Relaxed structures: Mg4In2N

Films of Mg4In2N with (110) faces were cut to different thicknesses. Each has the bulk's composition, and bare surfaces. Indices refer to the conventional cell of the ordered crystal (I41/amd). The in-plane lattice was held at the bulk's, and all atoms relaxed.

Mg4In2N (I41/amd), relaxed in PBEsol:
{"group": "I4_1/amd", "origin": 2, "cell": {"a": 4.377, "c": 26.393}, "sites": [["In", "8e", 0, 0.25, 0.7879], ["Mg", "8e", 0, 0.25, 0.127], ["Mg", "8e", 0, 0.25, 0.2943], ["N", "4b", 0, 0.25, 0.375]]}

Mg4In2N (I41/amd), relaxed in r2SCAN+rVV10:
{"group": "I4_1/amd", "origin": 2, "cell": {"a": 4.371, "c": 26.38}, "sites": [["In", "8e", 0, 0.25, 0.2877], ["Mg", "8e", 0, 0.25, 0.1229], ["Mg", "8e", 0, 0.25, 0.7946], ["N", "4a", 0, 0.25, 0.875]]}

The (110) surface of Mg4In2N (I41/amd), 4.6 Å film, relaxed in r2SCAN:
21
Lattice="6.1984 0 0 -3.0992 13.236 0 0 0 16.0951" pbc="T T F"
In 1.415 3.835 6.123
In 1.684 9.401 6.123
Mg 4.344 4.71 6.353
Mg -1.245 8.526 6.353
Mg 1.553 0.12 6.594
Mg 1.546 13.116 6.594
N -1.55 6.618 6.921
N 0 0 8.048
Mg 0 2.176 8.048
In 3.099 2.327 8.048
Mg 0 6.176 8.048
Mg 3.099 7.06 8.048
In 0 10.909 8.048
Mg 3.099 11.06 8.048
N 1.55 6.618 9.174
Mg 4.645 0.12 9.501
Mg -1.546 13.116 9.501
Mg 1.855 4.71 9.742
Mg 1.245 8.526 9.742
In 4.784 3.835 9.973
In -1.684 9.401 9.973

The (110) surface of Mg4In2N (I41/amd), 4.6 Å film, relaxed in PBEsol:
21
Lattice="6.1898 0 0 -3.0949 13.1964 0 0 0 16.0951" pbc="T T F"
In 1.451 3.973 6.245
In 1.644 9.224 6.245
Mg 4.506 4.64 6.381
Mg -1.411 8.557 6.381
Mg 1.56 0.084 6.581
Mg 1.535 13.112 6.581
N -1.547 6.598 6.849
N 0 0 8.048
Mg 0 2.171 8.048
In 3.095 2.289 8.048
Mg 0 6.415 8.048
Mg 3.095 6.781 8.048
In 0 10.908 8.048
Mg 3.095 11.025 8.048
N 1.547 6.598 9.246
Mg 4.63 0.084 9.514
Mg -1.535 13.112 9.514
Mg 1.684 4.64 9.714
Mg 1.411 8.557 9.714
In 4.739 3.973 9.85
In -1.644 9.224 9.85

The (110) surface of Mg4In2N (I41/amd), 4.6 Å film, relaxed in r2SCAN+rVV10:
21
Lattice="6.1815 0 0 -3.0907 13.191 0 0 0 16.0951" pbc="T T F"
In 1.413 3.837 6.136
In 1.677 9.354 6.136
Mg 4.347 4.687 6.344
Mg -1.256 8.504 6.344
Mg 1.55 0.115 6.593
Mg 1.541 13.076 6.593
N -1.545 6.596 6.913
N 0 0 8.048
Mg 0 2.172 8.048
In 3.091 2.321 8.048
Mg 0 6.17 8.048
Mg 3.091 7.021 8.048
In 0 10.87 8.048
Mg 3.091 11.019 8.048
N 1.545 6.596 9.182
Mg 4.631 0.115 9.502
Mg -1.541 13.076 9.502
Mg 1.835 4.687 9.751
Mg 1.256 8.504 9.751
In 4.768 3.837 9.959
In -1.677 9.354 9.959

The (110) surface of Mg4In2N (I41/amd), 6.2 Å film, relaxed in r2SCAN:
28
Lattice="6.1984 0 0 -3.0992 13.236 0 0 0 17.6427" pbc="T T F"
In 1.363 4.14 6.169
Mg 4.654 4.727 6.156
Mg -1.555 8.509 6.156
In 1.736 9.096 6.169
N -1.55 6.618 6.763
Mg 1.566 0.072 6.857
Mg 1.533 13.164 6.857
In 3.219 2.486 7.526
In -0.12 10.75 7.526
Mg 0.148 6.599 7.749
Mg 2.952 6.637 7.749
Mg -0.075 2.209 8.169
Mg 3.174 11.027 8.169
N 0 0 8.252
N 1.55 6.618 9.391
Mg 1.625 4.409 9.474
Mg 1.474 8.827 9.474
Mg 1.402 0.019 9.894
Mg 1.697 13.217 9.894
In 4.529 4.132 10.117
In -1.43 9.104 10.117
Mg -0.016 6.546 10.786
Mg 3.116 6.69 10.786
N 3.099 0 10.879
Mg 3.094 1.891 11.487
In 0.186 2.478 11.474
In 2.913 10.758 11.474
Mg 0.005 11.345 11.487

The (110) surface of Mg4In2N (I41/amd), 6.2 Å film, relaxed in PBEsol:
28
Lattice="6.1898 0 0 -3.0949 13.1964 0 0 0 17.6427" pbc="T T F"
In 1.417 4.226 6.316
Mg 4.641 4.683 6.323
Mg -1.546 8.514 6.323
In 1.678 8.97 6.316
Mg 1.569 0.057 6.664
Mg 1.526 13.14 6.664
N -1.547 6.598 6.861
In 3.181 2.409 7.664
In -0.086 10.788 7.664
Mg 0.104 6.6 7.952
Mg 2.991 6.596 7.952
N 0 0 8.082
Mg -0.046 2.196 8.051
Mg 3.141 11 8.051
Mg 1.594 4.402 9.592
N 1.547 6.598 9.561
Mg 1.501 8.795 9.592
Mg 4.747 0.002 9.69
Mg -1.652 13.195 9.69
In 4.556 4.19 9.979
In -1.461 9.007 9.979
N 3.095 0 10.782
Mg -0.021 6.541 10.978
Mg 3.116 6.655 10.978
Mg 3.096 1.916 11.32
In 0.13 2.372 11.327
In 2.965 10.825 11.327
Mg -0.001 11.281 11.32

The (110) surface of Mg4In2N (I41/amd), 6.2 Å film, relaxed in r2SCAN+rVV10:
28
Lattice="6.1815 0 0 -3.0907 13.191 0 0 0 17.6427" pbc="T T F"
In 1.37 4.138 6.192
Mg 4.638 4.705 6.17
Mg -1.547 8.486 6.17
In 1.72 9.053 6.192
Mg 1.561 0.067 6.825
N -1.545 6.596 6.774
Mg 1.53 13.124 6.825
In 3.202 2.47 7.57
In -0.112 10.721 7.57
Mg 0.136 6.577 7.786
Mg 2.955 6.614 7.786
Mg -0.066 2.202 8.149
Mg 3.157 10.99 8.149
N 0 0 8.228
N 1.545 6.596 9.415
Mg 1.611 4.394 9.494
Mg 1.479 8.797 9.494
Mg 1.409 0.019 9.857
Mg 1.681 13.172 9.857
In 4.525 4.125 10.072
In -1.434 9.066 10.072
Mg -0.016 6.528 10.818
Mg 3.106 6.663 10.818
N 3.091 0 10.868
Mg 3.089 1.891 11.472
In 0.175 2.458 11.451
In 2.916 10.733 11.451
Mg 0.001 11.3 11.472

The (110) surface of Mg4In2N (I41/amd), 7.7 Å film, relaxed in r2SCAN:
35
Lattice="6.1984 0 0 -3.0992 13.236 0 0 0 19.1903" pbc="T T F"
Mg 4.638 4.706 6.335
Mg -1.539 8.53 6.335
In 1.364 4.204 6.354
In 1.735 9.032 6.354
Mg 1.582 0.032 6.672
Mg 1.517 13.204 6.672
N -1.55 6.618 6.857
In 3.124 2.332 7.746
In -0.025 10.904 7.746
Mg 0.066 6.591 8.032
Mg 3.034 6.645 8.032
N 0 0 8.069
Mg -0.02 2.147 8.09
Mg 3.119 11.089 8.09
Mg 1.55 0.007 9.595
In 4.649 4.274 9.595
Mg 1.55 4.469 9.595
N 1.55 6.618 9.595
Mg 1.55 8.767 9.595
In -1.55 8.962 9.595
Mg 1.55 13.229 9.595
N 3.099 0 11.121
Mg 3.119 2.147 11.1
Mg -0.02 11.089 11.1
Mg 0.066 6.645 11.159
Mg 3.034 6.591 11.159
In -0.025 2.332 11.444
In 3.124 10.904 11.444
N -1.55 6.618 12.333
Mg 1.517 0.032 12.519
Mg 1.582 13.204 12.519
In 1.735 4.204 12.836
In 1.364 9.032 12.836
Mg 4.66 4.706 12.856
Mg -1.56 8.53 12.856

The (110) surface of Mg4In2N (I41/amd), 7.7 Å film, relaxed in PBEsol:
35
Lattice="6.1898 0 0 -3.0949 13.1964 0 0 0 19.1903" pbc="T T F"
Mg 4.627 4.669 6.345
Mg -1.532 8.527 6.345
In 1.373 4.208 6.391
In 1.721 8.989 6.391
Mg 1.579 0.029 6.646
Mg 1.516 13.167 6.646
N -1.547 6.598 6.842
In 3.121 2.316 7.769
In -0.026 10.881 7.769
Mg 0.065 6.578 8.031
Mg 3.03 6.618 8.031
N 0 0 8.065
Mg -0.025 2.148 8.08
Mg 3.119 11.049 8.08
Mg 1.547 0.004 9.595
In 4.642 4.276 9.595
Mg 1.547 4.442 9.595
N 1.547 6.598 9.595
Mg 1.547 8.754 9.595
In -1.547 8.921 9.595
Mg 1.547 13.192 9.595
N 3.095 0 11.125
Mg 3.12 2.148 11.11
Mg -0.025 11.049 11.11
Mg 0.065 6.618 11.159
Mg 3.03 6.578 11.159
In -0.026 2.316 11.421
In 3.121 10.881 11.421
N -1.547 6.598 12.349
Mg 1.516 0.029 12.544
Mg 1.579 13.167 12.544
In 1.721 4.208 12.799
Mg 4.658 4.669 12.845
Mg -1.563 8.527 12.845
In 1.373 8.989 12.799

The (110) surface of Mg4In2N (I41/amd), 7.7 Å film, relaxed in r2SCAN+rVV10:
35
Lattice="6.1815 0 0 -3.0907 13.191 0 0 0 19.1903" pbc="T T F"
Mg 4.624 4.685 6.329
Mg -1.533 8.506 6.329
In 1.363 4.193 6.369
In 1.727 8.998 6.369
Mg 1.576 0.034 6.669
Mg 1.515 13.157 6.669
N -1.545 6.596 6.854
In 3.114 2.323 7.765
In -0.024 10.868 7.765
Mg 0.063 6.569 8.035
Mg 3.028 6.622 8.035
N 0 0 8.071
Mg -0.023 2.143 8.092
Mg 3.114 11.048 8.092
Mg 1.545 0.009 9.595
In 4.636 4.268 9.595
Mg 1.545 4.449 9.595
N 1.545 6.596 9.595
Mg 1.545 8.742 9.595
In -1.545 8.923 9.595
Mg 1.545 13.182 9.595
N 3.091 0 11.119
Mg 3.114 2.143 11.098
Mg -0.023 11.048 11.098
Mg 0.063 6.622 11.155
Mg 3.028 6.569 11.155
In -0.024 2.323 11.425
In 3.114 10.868 11.425
N -1.545 6.596 12.336
Mg 1.515 0.034 12.521
Mg 1.576 13.157 12.521
In 1.727 4.193 12.821
In 1.363 8.998 12.821
Mg 4.649 4.685 12.861
Mg -1.558 8.506 12.861
